Relaxed structures from a DFT study of the gas-phase silylation SiH3N(CH3)2 + SiHCl3 → SiH3SiCl3 + HN(CH3)2

They can include metastable forms and fragments. Learned potentials proposed many of the starting structures.

The products' complex (2 C, 3 Cl, 10 H, 1 N and 2 Si atoms, singlet), relaxed in ωB97X-D3(BJ):
18
pbc="F F F"
C 1.414 -1.155 0.795
H 2.496 -1.355 0.672
H 1.232 -0.815 1.825
H 0.875 -2.104 0.651
N 0.907 -0.161 -0.146
C 1.151 -0.526 -1.538
H 0.602 -1.451 -1.775
H 0.776 0.269 -2.199
H 2.222 -0.699 -1.759
Si -1.976 -0.274 0.152
H -1.419 -1.251 1.114
H -1.687 -0.617 -1.259
H -3.458 -0.28 0.318
Cl -0.352 2.803 -0.93
Si -1.276 1.874 0.647
H 1.352 0.729 0.044
Cl 0.007 1.953 2.244
Cl -2.869 3.06 1.143

An intermediate (2 C, 3 Cl, 10 H, 1 N and 2 Si atoms, singlet), relaxed in ωB97X-D3(BJ):
18
pbc="F F F"
C 1.117 -1.074 0.701
H 2.125 -0.822 0.345
H 1.017 -0.767 1.749
H 0.933 -2.152 0.595
N 0.118 -0.324 -0.107
C 0.324 -0.504 -1.569
H 0.287 -1.574 -1.811
H -0.46 0.04 -2.109
H 1.301 -0.079 -1.838
Si -1.604 -0.74 0.408
H -1.597 -1.038 1.848
H -1.808 -1.998 -0.356
H -2.514 0.315 -0.05
Cl -0.943 2.686 -1.026
Si 0.139 3.36 0.756
H 0.281 0.674 0.091
Cl -0.694 1.773 2.087
Cl 1.978 2.224 0.285
